Relaxed crystal structures

ErFeRu (Imma), relaxed in r2SCAN:
{"group": "Imma", "cell": {"a": 5.145, "b": 5.361, "c": 7.312}, "sites": [["Er", "4e", 0, 0.25, 0.6261], ["Fe", "4c", 0.25, 0.25, 0.25], ["Ru", "4a", 0, 0, 0]]}

ZrReFe (Amm2), relaxed in r2SCAN:
{"group": "Amm2", "cell": {"a": 8.452, "b": 5.17, "c": 8.915}, "sites": [["Zr", "4c", 0.1906, 0, 0], ["Zr", "4c", 0.3165, 0, 0.332], ["Re", "2a", 0, 0, 0.4976], ["Re", "2b", 0.5, 0, 0.8325], ["Re", "4d", 0, 0.2478, 0.2502], ["Fe", "4c", 0.2574, 0, 0.6663], ["Fe", "4e", 0.5, 0.2472, 0.0775]]}

Zr2CrFe3 (Pm), relaxed in r2SCAN:
{"group": "Pm", "cell": {"a": 5.028, "b": 8.269, "c": 5.046, "beta": 119.25}, "sites": [["Zr", "2c", 0, 0.1915, 0], ["Zr", "2c", 0.3364, 0.3164, 0.6674], ["Cr", "1a", 0.477, 0, 0.5132], ["Cr", "1a", 0.9743, 0, 0.4941], ["Fe", "1a", 0.4817, 0, 0.9901], ["Fe", "1b", 0.3337, 0.5, 0.1645], ["Fe", "1b", 0.8367, 0.5, 0.167], ["Fe", "1b", 0.8368, 0.5, 0.6666], ["Fe", "2c", 0.6664, 0.2519, 0.3317]]}

Y3Fe2Ru4 (P-1), relaxed in r2SCAN:
{"group": "P-1", "cell": {"a": 5.198, "b": 5.22, "c": 13.147, "alpha": 88.06, "beta": 88.52, "gamma": 61.43}, "sites": [["Y", "2i", 0.1655, 0.1684, 0.4587], ["Y", "2i", 0.1597, 0.1679, 0.21], ["Y", "2i", 0.5028, 0.5003, 0.874], ["Fe", "1a", 0, 0, 0], ["Fe", "1d", 0.5, 0, 0], ["Fe", "2i", 0.3418, 0.3324, 0.6661], ["Ru", "1c", 0, 0.5, 0], ["Ru", "1h", 0.5, 0.5, 0.5], ["Ru", "2i", 0.1567, 0.6704, 0.3317], ["Ru", "2i", 0.1765, 0.1623, 0.8372], ["Ru", "2i", 0.3386, 0.8321, 0.6669]]}

LuFe2 (Fd-3m), relaxed in r2SCAN:
{"group": "Fd-3m", "origin": 2, "cell": {"a": 7.213}, "sites": [["Lu", "8a", 0.125, 0.125, 0.125], ["Fe", "16d", 0.5, 0.5, 0.5]]}
